Relaxed structures from a DFT study of SiCl2 adsorbed on Si-terminated tetragonal WSi2(112)

They can include metastable forms and reference structures, such as a clean host or a free molecule. Learned potentials proposed many of the starting structures, and made any amorphous part.

A slab (Cl2Si61W24), relaxed in rev-vdW-DF2 with the first 48 atoms held:
87
Lattice="12.8777 0 0 -3.2607 9.6582 0 0 0 25" pbc="T T F"
Si 3.079 3.092 6
Si 9.518 3.092 6
Si -0.154 6.311 6
Si 6.285 6.311 6
Si 3.051 9.531 6
Si 9.49 9.531 6
Si 5.51 2.3 6.67
Si 11.949 2.3 6.67
Si 2.276 5.519 6.67
Si 8.715 5.519 6.67
Si -0.957 8.739 6.67
Si 5.482 8.739 6.67
W 1.479 1.485 7.322
W 7.918 1.485 7.322
W 4.685 4.705 7.322
W 11.124 4.705 7.322
W 1.451 7.924 7.322
W 7.89 7.924 7.322
Si 3.887 0.671 7.973
Si 10.326 0.671 7.973
Si 0.654 3.89 7.973
Si 7.093 3.89 7.973
Si 3.86 7.109 7.973
Si 10.299 7.109 7.973
Si 3.085 3.098 8.643
Si 9.524 3.098 8.643
Si -0.148 6.317 8.643
Si 6.29 6.317 8.643
Si 3.057 9.537 8.643
Si 9.496 9.537 8.643
W 5.493 2.283 9.294
W 11.932 2.283 9.294
W 2.26 5.503 9.294
W 8.699 5.503 9.294
W -0.973 8.722 9.294
W 5.465 8.722 9.294
Si 1.462 1.468 9.946
Si 7.901 1.468 9.946
Si 4.668 4.688 9.946
Si 11.107 4.688 9.946
Si 1.435 7.907 9.946
Si 7.874 7.907 9.946
Si 3.893 0.676 10.616
Si 10.332 0.676 10.616
Si 0.66 3.896 10.616
Si 7.099 3.896 10.616
Si 3.866 7.115 10.616
Si 10.304 7.115 10.616
W 3.073 3.087 11.273
W 9.514 3.098 11.278
W -0.157 6.31 11.283
W 6.286 6.305 11.276
W 3.048 9.523 11.273
W 9.49 9.524 11.269
Si 5.498 2.294 11.872
Si 11.941 2.303 11.882
Si 2.268 5.513 11.883
Si 8.719 5.522 11.925
Si -0.978 8.744 11.887
Si 5.483 8.733 11.879
Si 1.47 7.898 12.706
Si 7.903 1.443 12.757
Si 1.475 1.451 12.754
Si 4.666 4.666 12.755
Si 11.094 4.681 12.774
Si 7.882 7.88 12.777
W 3.932 0.719 13.18
W 10.357 0.7 13.177
W 0.681 3.921 13.183
W 7.097 3.906 13.161
W 3.893 7.143 13.185
W 10.346 7.165 13.245
Si 3.079 3.035 13.892
Si 9.537 3.016 13.881
Si -0.144 6.226 13.901
Si 6.291 6.263 13.89
Si 3.068 9.481 13.892
Si 9.5 9.495 13.869
Si -0.667 2.169 14.396
Si 5.749 2.194 14.372
Si 2.548 5.387 14.386
Si -0.551 8.567 14.353
Si 5.709 8.645 14.388
Si 8.797 5.221 14.525
Si 9.943 6.783 15.721
Cl 8.795 8.05 16.918
Cl -1.476 6.026 17.016

A slab (Cl2Si61W24), relaxed in rev-vdW-DF2 with the first 48 atoms held:
87
Lattice="12.8777 0 0 -3.2607 9.6582 0 0 0 25" pbc="T T F"
Si 3.079 3.092 6
Si 9.518 3.092 6
Si -0.154 6.311 6
Si 6.285 6.311 6
Si 3.051 9.531 6
Si 9.49 9.531 6
Si 5.51 2.3 6.67
Si 11.949 2.3 6.67
Si 2.276 5.519 6.67
Si 8.715 5.519 6.67
Si -0.957 8.739 6.67
Si 5.482 8.739 6.67
W 1.479 1.485 7.322
W 7.918 1.485 7.322
W 4.685 4.705 7.322
W 11.124 4.705 7.322
W 1.451 7.924 7.322
W 7.89 7.924 7.322
Si 3.887 0.671 7.973
Si 10.326 0.671 7.973
Si 0.654 3.89 7.973
Si 7.093 3.89 7.973
Si 3.86 7.109 7.973
Si 10.299 7.109 7.973
Si 3.085 3.098 8.643
Si 9.524 3.098 8.643
Si -0.148 6.317 8.643
Si 6.29 6.317 8.643
Si 3.057 9.537 8.643
Si 9.496 9.537 8.643
W 5.493 2.283 9.294
W 11.932 2.283 9.294
W 2.26 5.503 9.294
W 8.699 5.503 9.294
W -0.973 8.722 9.294
W 5.465 8.722 9.294
Si 1.462 1.468 9.946
Si 7.901 1.468 9.946
Si 4.668 4.688 9.946
Si 11.107 4.688 9.946
Si 1.435 7.907 9.946
Si 7.874 7.907 9.946
Si 3.893 0.676 10.616
Si 10.332 0.676 10.616
Si 0.66 3.896 10.616
Si 7.099 3.896 10.616
Si 3.866 7.115 10.616
Si 10.304 7.115 10.616
W 3.069 3.091 11.274
W 9.527 3.086 11.289
W -0.153 6.302 11.267
W 6.298 6.322 11.325
W 3.043 9.53 11.27
W 9.487 9.532 11.271
Si 5.497 2.296 11.878
Si 11.943 2.288 11.881
Si 2.269 5.511 11.88
Si 8.698 5.523 11.924
Si -0.958 8.739 11.873
Si 5.484 8.729 11.881
Si 1.458 1.457 12.746
Si 7.866 1.467 12.735
Si 4.637 4.672 12.748
Si 11.135 4.68 12.698
Si 7.898 7.922 12.728
Si 1.421 7.897 12.755
W 3.913 0.703 13.189
W 10.354 0.701 13.184
W 0.675 3.92 13.186
W 7.107 3.904 13.161
W 3.885 7.143 13.176
W 10.349 7.134 13.158
Si 9.482 3.019 13.899
Si 3.047 3.095 13.895
Si 6.173 6.24 13.941
Si -0.169 6.296 13.883
Si 2.991 9.54 13.883
Si 9.48 9.479 13.89
Si 12.119 2.226 14.388
Si 5.474 2.462 14.383
Si 2.272 5.633 14.394
Si -0.91 8.766 14.373
Si 5.338 8.986 14.364
Si 9.08 5.323 14.456
Si 7.536 6.29 15.899
Cl 8.053 8.038 16.918
Cl 6.493 5.161 17.3

A slab (Cl2Si61W24), relaxed in rev-vdW-DF2 with the first 48 atoms held:
87
Lattice="12.8777 0 0 -3.2607 9.6582 0 0 0 25" pbc="T T F"
Si 3.079 3.092 6
Si 9.518 3.092 6
Si -0.154 6.311 6
Si 6.285 6.311 6
Si 3.051 9.531 6
Si 9.49 9.531 6
Si 5.51 2.3 6.67
Si 11.949 2.3 6.67
Si 2.276 5.519 6.67
Si 8.715 5.519 6.67
Si -0.957 8.739 6.67
Si 5.482 8.739 6.67
W 1.479 1.485 7.322
W 7.918 1.485 7.322
W 4.685 4.705 7.322
W 11.124 4.705 7.322
W 1.451 7.924 7.322
W 7.89 7.924 7.322
Si 3.887 0.671 7.973
Si 10.326 0.671 7.973
Si 0.654 3.89 7.973
Si 7.093 3.89 7.973
Si 3.86 7.109 7.973
Si 10.299 7.109 7.973
Si 3.085 3.098 8.643
Si 9.524 3.098 8.643
Si -0.148 6.317 8.643
Si 6.29 6.317 8.643
Si 3.057 9.537 8.643
Si 9.496 9.537 8.643
W 5.493 2.283 9.294
W 11.932 2.283 9.294
W 2.26 5.503 9.294
W 8.699 5.503 9.294
W -0.973 8.722 9.294
W 5.465 8.722 9.294
Si 1.462 1.468 9.946
Si 7.901 1.468 9.946
Si 4.668 4.688 9.946
Si 11.107 4.688 9.946
Si 1.435 7.907 9.946
Si 7.874 7.907 9.946
Si 3.893 0.676 10.616
Si 10.332 0.676 10.616
Si 0.66 3.896 10.616
Si 7.099 3.896 10.616
Si 3.866 7.115 10.616
Si 10.304 7.115 10.616
W 3.075 3.088 11.269
W 9.511 3.096 11.266
W -0.153 6.31 11.28
W 6.269 6.31 11.269
W 3.054 9.523 11.277
W 9.489 9.528 11.275
Si 5.503 2.295 11.88
Si 11.945 2.302 11.877
Si 2.285 5.499 11.855
Si 8.709 5.517 11.879
Si -0.961 8.732 11.88
Si 5.474 8.723 11.955
Si 7.913 1.498 12.673
Si 1.443 1.467 12.756
Si 4.653 4.68 12.769
Si 11.082 4.687 12.768
Si 1.418 7.926 12.754
Si 7.847 7.92 12.773
W 3.928 0.703 13.18
W 10.356 0.72 13.175
W 0.68 3.909 13.177
W 7.126 3.905 13.176
W 3.891 7.117 13.249
W 10.322 7.143 13.184
Si 3.035 3.099 13.884
Si 9.471 3.098 13.888
Si -0.235 6.333 13.901
Si 6.265 6.298 13.872
Si 3.013 9.536 13.87
Si 9.424 9.525 13.899
Si 2.09 5.728 14.305
Si 5.399 2.527 14.39
Si 11.868 2.475 14.367
Si 8.638 5.701 14.388
Si -1.065 8.987 14.384
Si 5.35 9.238 14.613
Si 4.239 7.529 15.738
Cl 2.667 8.236 16.95
Cl 5.214 6.163 16.997

A slab (Cl2Si61W24), relaxed in rev-vdW-DF2 with the first 48 atoms held:
87
Lattice="12.8777 0 0 -3.2607 9.6582 0 0 0 25" pbc="T T F"
Si 3.079 3.092 6
Si 9.518 3.092 6
Si -0.154 6.311 6
Si 6.285 6.311 6
Si 3.051 9.531 6
Si 9.49 9.531 6
Si 5.51 2.3 6.67
Si 11.949 2.3 6.67
Si 2.276 5.519 6.67
Si 8.715 5.519 6.67
Si -0.957 8.739 6.67
Si 5.482 8.739 6.67
W 1.479 1.485 7.322
W 7.918 1.485 7.322
W 4.685 4.705 7.322
W 11.124 4.705 7.322
W 1.451 7.924 7.322
W 7.89 7.924 7.322
Si 3.887 0.671 7.973
Si 10.326 0.671 7.973
Si 0.654 3.89 7.973
Si 7.093 3.89 7.973
Si 3.86 7.109 7.973
Si 10.299 7.109 7.973
Si 3.085 3.098 8.643
Si 9.524 3.098 8.643
Si -0.148 6.317 8.643
Si 6.29 6.317 8.643
Si 3.057 9.537 8.643
Si 9.496 9.537 8.643
W 5.493 2.283 9.294
W 11.932 2.283 9.294
W 2.26 5.503 9.294
W 8.699 5.503 9.294
W -0.973 8.722 9.294
W 5.465 8.722 9.294
Si 1.462 1.468 9.946
Si 7.901 1.468 9.946
Si 4.668 4.688 9.946
Si 11.107 4.688 9.946
Si 1.435 7.907 9.946
Si 7.874 7.907 9.946
Si 3.893 0.676 10.616
Si 10.332 0.676 10.616
Si 0.66 3.896 10.616
Si 7.099 3.896 10.616
Si 3.866 7.115 10.616
Si 10.304 7.115 10.616
W 3.071 3.099 11.268
W 9.517 3.089 11.276
W -0.16 6.31 11.269
W 6.283 6.309 11.296
W 3.055 9.508 11.347
W 9.482 9.521 11.27
Si 5.519 2.289 11.893
Si 11.942 2.303 11.877
Si 2.245 5.524 11.857
Si 8.715 5.507 11.886
Si -0.96 8.728 11.879
Si 5.454 8.76 11.877
Si 1.435 1.45 12.736
Si 4.658 4.683 12.69
Si 7.93 7.884 12.662
Si 7.921 1.461 12.805
Si 11.111 4.676 12.763
Si 1.431 7.924 12.768
W 3.88 0.724 13.163
W 10.383 0.71 13.171
W 0.674 3.912 13.175
W 7.13 3.92 13.174
W 10.336 7.148 13.19
W 3.918 7.101 13.253
Si 9.528 3.043 13.896
Si 3.048 3.053 13.877
Si 6.279 6.189 13.932
Si -0.134 6.328 13.873
Si 9.485 9.504 13.89
Si 6.197 0.108 13.993
Si 2.36 5.441 14.323
Si 5.99 8.503 14.32
Si 12.115 2.248 14.399
Si 5.407 2.562 14.436
Si 8.951 5.407 14.396
Si -0.937 8.841 14.405
Si 3.402 8.043 15.486
Cl 1.853 7.647 16.841
Cl 4.972 8.551 16.858

A slab (Cl2Si61W24), relaxed in rev-vdW-DF2 with the first 48 atoms held:
87
Lattice="12.8777 0 0 -3.2607 9.6582 0 0 0 25" pbc="T T F"
Si 3.079 3.092 6
Si 9.518 3.092 6
Si -0.154 6.311 6
Si 6.285 6.311 6
Si 3.051 9.531 6
Si 9.49 9.531 6
Si 5.51 2.3 6.67
Si 11.949 2.3 6.67
Si 2.276 5.519 6.67
Si 8.715 5.519 6.67
Si -0.957 8.739 6.67
Si 5.482 8.739 6.67
W 1.479 1.485 7.322
W 7.918 1.485 7.322
W 4.685 4.705 7.322
W 11.124 4.705 7.322
W 1.451 7.924 7.322
W 7.89 7.924 7.322
Si 3.887 0.671 7.973
Si 10.326 0.671 7.973
Si 0.654 3.89 7.973
Si 7.093 3.89 7.973
Si 3.86 7.109 7.973
Si 10.299 7.109 7.973
Si 3.085 3.098 8.643
Si 9.524 3.098 8.643
Si -0.148 6.317 8.643
Si 6.29 6.317 8.643
Si 3.057 9.537 8.643
Si 9.496 9.537 8.643
W 5.493 2.283 9.294
W 11.932 2.283 9.294
W 2.26 5.503 9.294
W 8.699 5.503 9.294
W -0.973 8.722 9.294
W 5.465 8.722 9.294
Si 1.462 1.468 9.946
Si 7.901 1.468 9.946
Si 4.668 4.688 9.946
Si 11.107 4.688 9.946
Si 1.435 7.907 9.946
Si 7.874 7.907 9.946
Si 3.893 0.676 10.616
Si 10.332 0.676 10.616
Si 0.66 3.896 10.616
Si 7.099 3.896 10.616
Si 3.866 7.115 10.616
Si 10.304 7.115 10.616
W 9.487 9.527 11.223
W 3.079 3.094 11.262
W 9.521 3.091 11.278
W -0.161 6.31 11.272
W 6.287 6.312 11.274
W 3.051 9.528 11.267
Si 5.511 2.299 11.883
Si 11.94 2.301 11.89
Si 2.275 5.525 11.88
Si 8.718 5.514 11.876
Si -0.945 8.721 11.889
Si 5.465 8.755 11.879
Si 1.458 1.458 12.689
Si 7.85 7.859 12.72
Si 7.893 1.462 12.796
Si 4.659 4.688 12.762
Si 11.132 4.663 12.79
Si 1.411 7.909 12.833
W 3.895 0.707 13.167
W 10.376 0.709 13.199
W 0.693 3.895 13.172
W 7.121 3.922 13.177
W 3.89 7.144 13.178
W 10.336 7.159 13.199
Si 9.393 9.428 13.751
Si 9.532 3.038 13.908
Si 3.072 3.089 13.88
Si 6.28 6.249 13.907
Si -0.178 6.297 13.902
Si 3.036 9.516 13.88
Si 5.524 2.353 14.378
Si 8.949 5.416 14.357
Si 2.297 5.568 14.367
Si 5.72 8.626 14.363
Si -0.506 2.108 14.585
Si -1.128 9.118 14.569
Si 0.857 0.817 16.141
Cl 2.087 2.032 17.315
Cl 9.297 9.296 17.391
